Relaxed structures from a DFT study of these cases:
- an O vacancy near the interface of amorphous Al2O3 on amorphous InGaZnO4
- an O vacancy with added H and F near the interface of amorphous Al2O3 on amorphous InGaZnO4

They can include metastable forms and reference structures, such as a clean host or a free molecule. Learned potentials proposed many of the starting structures, and made any amorphous part.

A periodic cell (Al52FGa20HIn20O157Zn20, charge +2), relaxed in r2SCAN:
271
Lattice="11 0 0 0 11 0 0 0 25.6374" pbc="T T T"
O 7.574 9.47 0.228
O 0.285 9.915 0.244
Ga 8.289 3.712 0.308
In 2.576 3.941 0.499
Zn 6.931 0.245 0.627
O 5.685 7.193 0.635
Zn 3.548 0.529 0.665
Ga 5.701 5.309 1.046
O 8.992 5.3 1.028
In 9.421 9.07 1.017
In 10.96 6.136 1.144
In 3.581 7.509 1.087
O 1.401 7.712 1.14
O 5.895 3.217 1.186
O 3.852 5.369 1.359
Zn 10.949 2.911 1.645
O 3.322 9.832 1.624
O 0.423 0.988 1.74
O 3.134 2.195 1.652
O 9.045 2.65 1.66
Zn 1.448 9.623 1.847
O 0.922 4.479 2.184
O 5.832 0.257 2.33
O 9.634 7.527 2.513
O 8.82 10.569 2.452
Ga 5.751 2.089 2.563
O 6.404 5.614 2.825
Zn 8.43 5.794 2.846
Ga 10.379 0.317 3.062
O 4.296 7.734 3.11
Ga 2.847 2.035 3.441
O 0.379 9.731 3.503
In 4.216 9.91 3.517
Zn 8.786 2.861 3.555
O 1.034 6.735 3.741
O 7.091 1.995 3.887
O 4.597 2.704 3.897
Zn 4.947 4.737 3.872
Ga 1.329 4.892 3.972
Ga 10.696 7.98 3.967
In 7.386 10.859 4.011
O 9.288 4.578 4.208
O 2.895 0.408 4.256
O 1.636 3.025 4.345
Zn 2.855 7.144 4.283
In 6.023 7.381 4.286
O 10.075 1.458 4.474
O 3.194 5.214 4.565
O 5.95 9.489 4.571
O 7.917 7.03 4.995
O 2.908 8.868 5.133
Zn 1.54 10.219 5.053
O 6.172 4.354 5.417
Ga 5.81 2.534 5.483
Zn 0.173 2.915 5.631
O 8.594 10.1 5.551
O 10.606 8.154 5.775
O 0.841 4.9 5.907
In 8.228 5.126 5.877
O 5.056 6.893 6.121
O 6.962 1.383 6.353
In 2.808 4.066 6.378
In 9.697 0.55 6.453
O 4.253 2.381 6.6
In 8.645 8.257 6.634
Zn 0.261 6.537 6.714
O 0.714 10.748 6.73
In 3.865 8.348 6.91
Zn 2.848 0.979 7.01
O 9.809 2.619 7.008
O 1.548 2.49 7.151
O 4.225 10.46 7.257
Zn 5.595 5.47 7.358
O 9.38 6.312 7.4
O 1.722 7.692 7.59
O 7.362 4.524 7.689
In 6.399 10.869 7.683
O 7.057 8.864 7.862
Ga 0.785 9.289 7.869
O 3.987 4.545 8.038
In 7.953 2.58 8.109
O 8.477 0.465 8.275
Ga 4.417 2.756 8.584
In 0.2 3.008 8.737
O 10.107 9.039 8.665
O 6.096 1.958 8.851
Zn 8.441 5.489 9.011
O 4.162 8.365 9.013
O 3.33 1.193 9.093
Ga 3.863 10.268 9.161
O 5.92 6.133 9.289
O 1.94 9.82 9.292
Zn 2.262 7.6 9.536
O 9.239 3.639 9.558
In 6.269 8.172 9.676
O 10.888 1.24 9.826
O 5.66 10.403 9.801
O 1.605 3.906 9.962
In 9.447 10.812 9.963
Zn 1.65 0.553 10.097
Ga 9.965 7.848 10.16
O 0.501 6.927 10.345
O 8.315 7.001 10.259
O 4.457 3.448 10.406
Ga 4.688 5.293 10.359
Zn 6.019 1.24 10.603
O 3.213 6.44 10.752
O 8.014 1.071 11.1
Ga 2.79 3.031 11.174
O 9.76 9.305 11.348
In 9.298 2.851 11.559
In 1.175 5.367 11.575
O 2.171 1.399 11.713
O 3.342 9.334 11.856
H 8.086 0.749 12.015
O 5.429 5.919 12.047
Zn 7.5 6.212 11.989
Ga 4.217 7.546 11.953
O 5.885 8.511 11.96
O 10.976 3.706 12.232
O 5.161 1.197 12.283
O 8.082 4.414 12.357
Zn 4.942 10.303 12.431
O 2.757 4.263 12.508
O 10.072 1.148 12.851
Ga 0.931 1.247 13.058
Ga 9.787 8.872 13.147
O 8.279 7.692 13.235
Ga 2.244 9.102 13.335
Zn 4.091 5.18 13.431
O 0.548 8.236 13.438
O 3.314 7.266 13.515
O 0.594 5.615 13.643
Ga 5.889 1.92 13.742
Ga 6.689 8.438 13.777
O 7.676 2.217 13.941
F 5.638 3.779 13.858
O 1.502 10.734 13.926
Al 0.138 3.977 14.027
Al 7.943 4.016 14.053
O 6.258 10.21 14.077
O 1.071 2.519 14.326
O 9.482 9.906 14.612
Al 0.643 6.956 14.688
O 9.531 3.781 14.823
In 9.32 1.046 14.862
O 7.434 5.48 14.982
O 3.115 9.209 15.069
O 5.744 7.592 15.219
O 5.296 1.437 15.421
O 4.144 5.675 15.367
Al 3.658 7.503 15.351
O 10.192 7.212 15.625
Al 1.966 10.424 15.67
Al 6.189 10.912 15.713
O 1.993 6.758 15.753
O 3.089 3.401 15.855
Al 5.836 5.699 15.85
Al 8.613 6.465 16.034
Al 1.437 2.504 16.089
O 0.694 4.256 16.108
Al 2.45 5.035 16.129
Al 9.83 8.956 16.105
O 7.835 0.265 16.253
O 2.284 0.988 16.318
O 8.172 8.226 16.333
O 0.482 9.643 16.37
O 10.57 1.859 16.458
Al 4.579 2.744 16.47
Al 9.878 3.569 16.67
O 5.787 4.061 16.705
O 5.519 9.726 16.8
Al 6.519 8.213 16.945
O 8.925 5.106 17.148
O 8.106 2.756 17.219
O 6.677 6.375 17.338
O 3.971 7.643 17.3
Al 7.309 4.258 17.606
O 2.736 10.134 17.681
Al 7.903 1.121 17.805
O 2.547 5.197 17.889
Al 4.196 9.288 17.877
O 4.294 1.931 17.976
O 1.548 2.565 18.073
Al 0.993 9.563 18.087
Al 2.634 1.031 18.171
Al 2.748 6.863 18.366
O 10.32 3.492 18.501
O 10.18 9.072 18.529
O 1.38 7.929 18.568
O 6.477 0.507 18.652
Al 10.895 1.774 18.667
Al 1.169 4.289 18.66
O 6.752 8.476 18.715
O 0.884 0.19 18.829
O 9.338 0.789 18.762
O 0.121 5.725 18.873
Al 7.214 6.758 19.144
Al 9.465 5.022 19.223
O 7.475 4.71 19.308
O 8.949 6.806 19.311
Al 10.7 7.412 19.269
Al 5.115 1.482 19.507
O 4.561 9.319 19.646
Al 9.485 10.272 19.658
Al 6.387 9.942 19.81
O 3.337 0.845 19.909
O 3.469 6.73 19.973
O 5.959 6.361 20.338
O 1.876 4.237 20.363
O 0.454 1.902 20.455
O 5.997 2.78 20.461
O 8.001 10.157 20.515
Al 0.984 0.183 20.722
Al 6.158 4.599 20.788
Al 4.863 7.737 20.764
O 2.056 9.73 20.842
O 5.58 0.326 20.9
O 9.779 4.694 20.947
O 0.108 7.452 21
Al 3.75 10.42 20.974
Al 2.957 5.46 21.08
O 10.455 10.347 21.081
Al 1.3 2.985 21.491
O 6.222 8.752 21.465
O 4.388 4.556 21.642
Al 6.611 1.644 21.825
Al 0.068 5.765 21.822
Al 1.662 8.158 21.773
O 3.627 8.269 22.009
Al 7.604 9.603 22.148
O 8.275 2.328 22.244
O 1.838 6.279 22.173
O 7.197 4.842 22.296
Al 8.879 4.177 22.393
O 1.006 0.459 22.534
O 2.697 2.45 22.51
O 0.443 3.969 22.646
O 3.865 10.924 22.77
Al 4.149 3.358 22.925
Al 10.617 10.23 22.873
O 7.007 0.095 23.02
O 9.072 9.066 23.002
O 5.615 2.381 23.134
O 9.798 5.918 23.102
Al 2.472 0.85 23.31
O 0.778 8.85 23.276
O 5.037 6.45 23.579
Al 4.154 7.919 23.637
Al 6.585 5.754 23.695
Al 5.356 10.837 23.736
Al 9.289 7.445 23.762
Al 8.714 1.707 23.861
O 10.01 0.524 24.193
O 9.316 3.523 24.206
O 7.59 7.153 24.199
O 5.372 9.132 24.246
Al 0.097 3.945 24.338
O 4.069 3.479 24.696
O 2.846 8.056 24.78
O 2.146 0.547 24.972
Al 5.722 2.652 25.021
Al 1.062 8.395 25.009
O 6.68 4.596 25.084
O 5.2 0.812 25.233
O 7.514 1.945 25.177
O 1.02 5.153 25.209
O 10.287 7.656 25.223
Al 6.562 8.219 25.188
O 0.577 2.592 25.367
Al 0.444 0.754 25.504

A periodic cell (Al52FGa20HIn20O157Zn20, charge +2), relaxed in r2SCAN:
271
Lattice="11 0 0 0 11 0 0 0 25.6374" pbc="T T T"
O 7.572 9.488 0.226
O 0.281 9.926 0.25
Ga 8.307 3.755 0.305
In 2.585 3.956 0.497
O 5.694 7.193 0.648
Zn 6.975 0.264 0.717
Zn 3.563 0.542 0.692
In 9.41 9.106 1.038
Ga 5.7 5.308 1.055
O 8.977 5.336 1.075
In 3.581 7.52 1.092
O 5.857 3.247 1.166
In 10.951 6.157 1.168
O 1.4 7.731 1.156
O 3.848 5.383 1.36
O 9.092 2.672 1.611
Zn 10.993 2.915 1.641
O 3.317 9.849 1.648
O 3.097 2.206 1.659
O 0.417 0.988 1.751
Zn 1.443 9.652 1.856
O 0.924 4.497 2.188
O 5.8 0.303 2.377
O 8.744 10.647 2.431
O 9.608 7.57 2.528
Ga 5.733 2.14 2.554
O 6.386 5.596 2.847
Zn 8.423 5.846 2.903
Ga 10.319 0.346 3.055
O 4.272 7.733 3.103
Ga 2.808 2.046 3.447
Zn 8.81 2.922 3.489
O 0.337 9.759 3.489
In 4.226 9.922 3.536
O 0.986 6.744 3.731
O 7.105 2.151 3.808
O 4.554 2.735 3.879
Zn 4.915 4.752 3.884
Ga 1.29 4.905 3.978
Ga 10.672 8.014 3.978
In 7.327 10.966 4.103
O 9.328 4.592 4.24
Zn 2.812 7.158 4.237
O 2.889 0.426 4.282
In 6.004 7.369 4.272
O 1.603 3.044 4.362
O 10.059 1.497 4.471
O 5.973 9.444 4.528
O 3.159 5.237 4.571
O 7.902 6.973 4.964
Zn 1.52 10.209 5.015
O 2.884 8.86 5.121
Ga 5.728 2.502 5.442
O 6.114 4.326 5.472
O 8.703 10.088 5.451
Zn 0.09 2.973 5.621
O 10.622 8.183 5.789
O 0.804 4.929 5.921
In 8.204 5.066 5.894
O 6.651 1.013 5.959
O 5.038 6.872 6.118
In 9.729 0.551 6.443
In 2.769 4.097 6.369
O 4.157 2.399 6.56
In 8.607 8.287 6.563
Zn 0.219 6.56 6.723
O 0.768 10.779 6.718
Zn 2.748 0.965 6.94
In 3.805 8.294 6.905
O 9.736 2.617 7.024
O 1.502 2.544 7.136
O 4.146 10.424 7.234
Zn 5.583 5.399 7.297
O 9.303 6.367 7.35
O 1.688 7.689 7.617
In 6.318 10.856 7.605
O 7.354 4.439 7.719
O 6.999 8.875 7.802
Ga 0.747 9.299 7.848
O 8.404 0.434 8.141
O 3.959 4.54 8.078
In 8.042 2.575 8.373
Ga 4.369 2.709 8.507
O 6.041 1.874 8.624
O 10.073 9.086 8.642
In 0.231 3.064 8.717
Zn 8.341 5.647 8.935
O 3.267 1.193 9.044
O 4.139 8.352 9.011
Ga 3.797 10.265 9.101
O 5.928 6.122 9.232
O 1.904 9.807 9.288
O 9.406 3.976 9.458
O 10.89 1.222 9.638
Zn 2.197 7.665 9.601
In 6.24 8.17 9.607
O 5.567 10.41 9.874
In 9.328 10.965 9.976
Zn 1.596 0.561 10.064
O 1.623 3.848 10.051
Ga 9.938 7.93 10.141
Ga 4.639 5.266 10.225
O 8.246 7.12 10.249
O 4.534 3.386 10.364
O 0.434 6.93 10.389
Zn 6.096 1.396 10.527
O 8.063 1.633 10.564
O 3.157 6.37 10.706
Ga 2.886 2.975 11.178
O 9.714 9.405 11.312
In 9.021 3.277 11.381
In 1.211 5.316 11.557
O 2.292 1.316 11.684
O 3.236 9.209 11.758
Ga 4.183 7.452 11.948
Zn 4.826 10.295 11.89
O 5.381 5.887 11.976
Zn 7.418 6.402 12.03
O 5.809 8.521 12.035
O 5.25 1.118 12.21
O 10.803 3.438 12.288
O 2.797 4.188 12.534
O 7.988 4.628 12.464
H 10.321 1.833 12.566
O 10.347 0.899 12.882
Ga 9.785 8.917 13.101
Ga 1.233 1.145 13.15
O 8.221 7.826 13.238
Zn 4.264 4.974 13.413
O 0.536 8.214 13.393
Ga 2.297 9.007 13.36
O 0.481 5.526 13.529
O 3.26 7.24 13.498
Ga 6.146 1.388 13.736
O 7.829 2.098 13.82
Ga 6.632 8.596 13.805
F 5.893 3.674 13.929
O 1.647 10.639 14.003
Al 0.054 3.901 14.05
Al 7.786 3.956 14.088
O 6.406 10.391 14.218
O 1.073 2.475 14.331
Al 0.637 6.879 14.58
O 9.538 9.91 14.608
In 9.371 1.008 14.905
O 9.446 3.732 14.854
O 7.441 5.486 15.034
O 3.18 9.132 15.116
O 5.77 7.632 15.236
O 4.197 5.637 15.306
Al 3.669 7.434 15.335
O 5.423 1.441 15.471
O 10.212 7.168 15.55
O 1.985 6.676 15.659
O 3.11 3.37 15.842
Al 2.057 10.339 15.764
Al 5.858 5.717 15.884
Al 6.262 10.937 15.926
O 0.68 4.225 16.031
Al 8.652 6.44 16.021
Al 9.882 8.912 16.049
Al 1.448 2.478 16.103
Al 2.445 4.993 16.098
O 2.295 0.959 16.328
O 7.941 0.245 16.361
Al 4.628 2.741 16.45
O 8.239 8.201 16.369
O 0.506 9.599 16.403
O 10.587 1.849 16.479
Al 9.862 3.554 16.688
O 5.794 4.08 16.745
O 5.54 9.681 16.867
Al 6.584 8.2 16.977
O 8.951 5.115 17.178
O 8.118 2.772 17.256
O 3.953 7.574 17.3
O 6.68 6.38 17.382
Al 7.32 4.284 17.631
O 2.75 10.095 17.669
Al 7.962 1.148 17.879
O 2.527 5.172 17.859
Al 4.191 9.213 17.891
O 4.315 1.924 17.962
O 1.57 2.565 18.071
Al 0.99 9.545 18.131
Al 2.659 1.025 18.175
Al 2.746 6.819 18.387
O 10.351 3.49 18.511
O 6.498 0.509 18.639
O 1.4 7.908 18.589
O 10.221 9.074 18.622
Al 10.934 1.773 18.698
Al 1.186 4.276 18.696
O 6.806 8.474 18.747
O 0.926 0.191 18.842
O 9.38 0.812 18.839
O 0.148 5.718 18.918
Al 7.242 6.756 19.184
O 7.499 4.71 19.336
Al 9.489 5.017 19.251
Al 10.719 7.408 19.316
O 8.976 6.797 19.354
Al 5.132 1.478 19.502
O 4.574 9.288 19.653
Al 9.501 10.276 19.709
Al 6.402 9.927 19.827
O 3.367 0.831 19.9
O 3.487 6.702 19.983
O 1.913 4.223 20.379
O 5.975 6.355 20.36
O 0.494 1.905 20.471
O 6.016 2.769 20.467
O 8.007 10.176 20.545
Al 1.006 0.183 20.749
Al 6.172 4.591 20.805
Al 4.875 7.724 20.785
O 5.592 0.314 20.891
O 2.075 9.729 20.857
O 9.802 4.677 20.974
O 0.126 7.449 21.04
Al 3.775 10.415 20.985
Al 2.978 5.452 21.109
O 10.473 10.364 21.121
Al 1.33 2.983 21.518
O 6.236 8.746 21.476
O 4.411 4.546 21.654
Al 6.622 1.629 21.84
Al 1.676 8.159 21.802
Al 0.086 5.761 21.857
O 3.638 8.264 22.02
O 1.86 6.276 22.195
Al 7.61 9.602 22.173
O 8.282 2.325 22.265
O 7.207 4.842 22.308
Al 8.882 4.173 22.411
O 2.725 2.439 22.52
O 1.03 0.464 22.558
O 0.483 3.981 22.666
O 3.891 10.921 22.782
Al 4.169 3.352 22.936
Al 10.63 10.24 22.905
O 7.005 0.092 23.033
O 9.085 9.073 23.019
O 5.628 2.372 23.144
O 9.806 5.922 23.122
Al 2.498 0.844 23.332
O 0.79 8.857 23.297
O 5.041 6.446 23.579
Al 6.594 5.764 23.703
Al 4.16 7.916 23.652
Al 9.297 7.452 23.78
Al 5.369 10.834 23.774
Al 8.72 1.714 23.889
O 10.021 0.536 24.208
O 9.333 3.532 24.214
O 7.593 7.167 24.201
O 5.373 9.126 24.262
Al 0.114 3.954 24.352
O 4.081 3.484 24.699
O 2.847 8.055 24.789
O 2.163 0.535 24.991
Al 5.731 2.643 25.03
Al 1.061 8.401 25.032
O 6.708 4.615 25.091
O 7.518 1.956 25.196
O 1.014 5.17 25.229
O 10.284 7.669 25.245
Al 6.57 8.224 25.206
O 5.215 0.813 25.262
O 0.613 2.595 25.361
Al 0.459 0.761 25.515

A periodic cell (Al52FGa20HIn20O157Zn20, charge +2), relaxed in r2SCAN:
271
Lattice="11 0 0 0 11 0 0 0 25.6374" pbc="T T T"
O 7.563 9.48 0.217
O 0.271 9.915 0.241
Ga 8.301 3.755 0.303
In 2.577 3.948 0.495
Zn 6.965 0.257 0.698
Zn 3.552 0.535 0.684
O 5.69 7.187 0.651
In 9.4 9.09 1.034
Ga 5.691 5.301 1.058
O 8.966 5.333 1.086
In 3.572 7.512 1.085
O 1.389 7.72 1.15
O 5.847 3.239 1.161
In 10.943 6.147 1.169
O 3.839 5.379 1.345
O 9.091 2.667 1.6
Zn 10.993 2.904 1.633
O 3.31 9.841 1.644
O 0.414 0.976 1.739
O 3.09 2.196 1.656
Zn 1.435 9.641 1.848
O 0.923 4.486 2.187
O 5.799 0.294 2.366
O 8.746 10.635 2.417
O 9.605 7.565 2.537
Ga 5.743 2.132 2.55
O 6.379 5.579 2.853
Zn 8.425 5.835 2.924
Ga 10.319 0.331 3.043
O 4.263 7.718 3.099
Ga 2.815 2.036 3.446
Zn 8.813 2.919 3.48
O 0.341 9.75 3.492
In 4.223 9.904 3.531
O 0.979 6.729 3.735
O 7.116 2.137 3.8
O 4.562 2.724 3.877
Zn 4.93 4.733 3.916
Ga 1.297 4.89 3.979
Ga 10.672 8.008 3.986
In 7.321 10.939 4.08
Zn 2.805 7.144 4.229
O 2.897 0.415 4.285
O 9.338 4.578 4.251
In 6.001 7.342 4.269
O 1.607 3.031 4.361
O 10.066 1.494 4.45
O 5.975 9.411 4.506
O 3.167 5.225 4.578
O 7.9 6.934 4.976
Zn 1.526 10.207 5.02
O 2.876 8.843 5.124
Ga 5.735 2.479 5.441
O 8.704 10.057 5.423
O 6.141 4.297 5.496
Zn 0.104 2.965 5.631
O 10.617 8.164 5.803
O 6.608 0.955 5.917
O 0.818 4.916 5.927
In 8.233 5.03 5.927
O 5.06 6.857 6.131
In 9.715 0.556 6.388
In 2.779 4.089 6.387
O 4.168 2.39 6.563
In 8.595 8.256 6.552
Zn 0.223 6.538 6.734
O 0.738 10.759 6.714
Zn 2.773 0.959 6.933
In 3.801 8.266 6.903
O 9.737 2.623 7.02
O 1.507 2.519 7.138
O 4.145 10.403 7.223
Zn 5.621 5.392 7.324
O 9.324 6.346 7.382
O 1.684 7.667 7.63
In 6.312 10.842 7.594
O 7.39 4.434 7.762
O 7.04 8.875 7.84
Ga 0.749 9.279 7.839
O 8.398 0.44 8.067
O 3.988 4.532 8.072
In 8.068 2.569 8.435
Ga 4.394 2.704 8.511
O 6.064 1.858 8.626
In 0.234 3.048 8.727
O 10.09 9.078 8.7
O 3.287 1.181 9.034
Zn 8.434 5.58 9.005
O 4.144 8.336 9.003
Ga 3.8 10.246 9.089
O 5.949 6.115 9.259
O 1.907 9.806 9.267
O 9.415 3.865 9.569
Zn 2.218 7.649 9.616
In 6.248 8.152 9.629
O 10.863 1.218 9.7
In 9.324 10.872 9.843
O 5.566 10.393 9.863
Zn 1.601 0.564 10.023
O 1.66 3.87 9.998
Ga 4.667 5.255 10.249
Ga 9.961 7.925 10.214
O 8.289 7.089 10.29
O 4.553 3.378 10.364
O 0.467 6.949 10.439
Zn 6.118 1.351 10.527
O 8.083 1.479 10.583
O 3.188 6.357 10.717
Ga 2.886 2.99 11.147
O 9.73 9.442 11.386
In 9.227 2.936 11.526
O 2.264 1.339 11.65
In 1.186 5.291 11.584
O 3.214 9.2 11.73
Zn 4.797 10.288 11.873
O 5.412 5.871 12.006
Zn 7.476 6.239 12.022
Ga 4.181 7.438 11.96
O 5.79 8.525 12.021
O 5.233 1.104 12.199
O 10.971 3.571 12.268
H 10.009 0.153 12.437
O 8.074 4.455 12.396
O 2.807 4.173 12.531
O 10.227 1.026 12.795
Ga 1.134 1.236 13.059
O 8.195 7.745 13.243
Ga 9.747 8.803 13.158
Ga 2.26 9.039 13.321
Zn 4.266 4.951 13.409
O 0.521 8.215 13.42
O 3.241 7.261 13.5
O 0.529 5.563 13.605
Ga 6.128 1.362 13.725
O 7.812 2.058 13.841
Ga 6.612 8.568 13.777
F 5.895 3.655 13.905
O 1.566 10.694 13.916
Al 0.07 3.934 14.06
Al 7.79 3.925 14.052
O 6.408 10.366 14.209
O 0.978 2.439 14.357
Al 0.643 6.915 14.642
O 9.511 9.924 14.59
O 9.448 3.703 14.837
In 9.357 1.033 14.94
O 7.432 5.476 14.984
O 3.126 9.169 15.076
O 5.734 7.626 15.212
O 4.173 5.639 15.292
Al 3.657 7.463 15.319
O 5.412 1.422 15.461
O 10.189 7.207 15.572
O 1.99 6.707 15.713
Al 1.996 10.384 15.683
O 3.094 3.368 15.817
Al 5.845 5.703 15.843
Al 6.263 10.922 15.913
O 0.675 4.228 16.041
Al 8.62 6.452 15.999
Al 1.434 2.483 16.105
Al 2.453 5.001 16.09
Al 9.834 8.952 16.082
O 2.283 0.967 16.308
O 8.186 8.213 16.334
O 7.939 0.228 16.374
Al 4.613 2.729 16.428
O 0.478 9.639 16.37
O 10.57 1.846 16.512
Al 9.851 3.56 16.682
O 5.782 4.071 16.711
O 5.518 9.684 16.851
Al 6.536 8.188 16.96
O 8.933 5.115 17.144
O 8.102 2.769 17.245
O 6.67 6.366 17.345
O 3.954 7.595 17.287
Al 7.303 4.286 17.607
O 2.734 10.113 17.665
Al 7.942 1.151 17.883
O 4.302 1.926 17.947
O 2.532 5.169 17.853
Al 4.172 9.233 17.884
O 1.56 2.564 18.063
Al 0.986 9.56 18.091
Al 2.648 1.021 18.161
Al 2.731 6.829 18.358
O 10.336 3.497 18.504
O 6.478 0.506 18.63
O 1.381 7.921 18.555
O 10.19 9.079 18.557
Al 10.915 1.776 18.684
Al 1.178 4.28 18.679
O 6.774 8.46 18.729
O 0.901 0.19 18.831
O 9.359 0.819 18.844
O 0.137 5.723 18.888
Al 9.477 5.022 19.235
Al 7.225 6.748 19.164
O 7.485 4.718 19.313
O 8.962 6.802 19.324
Al 10.708 7.412 19.281
Al 5.117 1.482 19.491
O 4.559 9.296 19.645
Al 9.49 10.27 19.686
Al 6.386 9.921 19.815
O 3.353 0.84 19.89
O 3.463 6.71 19.962
O 5.955 6.352 20.343
O 1.892 4.226 20.366
O 0.479 1.902 20.46
O 6.006 2.771 20.455
O 7.997 10.157 20.524
Al 0.992 0.179 20.735
Al 6.155 4.591 20.796
Al 4.856 7.725 20.767
O 2.069 9.731 20.848
O 5.58 0.317 20.88
O 9.786 4.686 20.956
O 0.117 7.453 21.007
Al 3.765 10.425 20.972
Al 2.96 5.456 21.09
O 10.465 10.345 21.099
Al 1.313 2.984 21.505
O 6.219 8.744 21.462
O 4.392 4.548 21.641
Al 6.61 1.631 21.832
Al 0.069 5.767 21.837
Al 1.665 8.158 21.786
O 3.624 8.247 22.013
O 1.839 6.274 22.179
Al 7.596 9.597 22.157
O 8.272 2.326 22.259
O 7.195 4.842 22.297
Al 8.875 4.178 22.401
O 1.013 0.457 22.544
O 2.707 2.439 22.511
O 0.458 3.976 22.652
O 3.878 10.919 22.771
Al 4.153 3.354 22.928
Al 10.617 10.232 22.889
O 6.989 0.086 23.017
O 9.07 9.069 23.006
O 5.616 2.377 23.133
O 9.791 5.926 23.102
Al 2.482 0.84 23.32
O 0.774 8.846 23.285
O 5.028 6.433 23.585
Al 4.147 7.904 23.645
Al 6.584 5.756 23.699
Al 9.283 7.451 23.772
Al 5.355 10.824 23.763
Al 8.715 1.717 23.882
O 10.01 0.53 24.196
O 9.323 3.535 24.21
O 7.58 7.162 24.193
Al 0.107 3.944 24.343
O 5.36 9.116 24.254
O 4.068 3.476 24.692
O 2.834 8.047 24.782
O 2.154 0.525 24.979
Al 5.721 2.638 25.021
Al 1.048 8.391 25.022
O 6.701 4.61 25.088
O 5.204 0.807 25.25
O 7.509 1.95 25.187
O 1.002 5.16 25.225
O 10.271 7.658 25.238
Al 6.557 8.217 25.201
O 0.605 2.584 25.349
Al 0.449 0.749 25.504
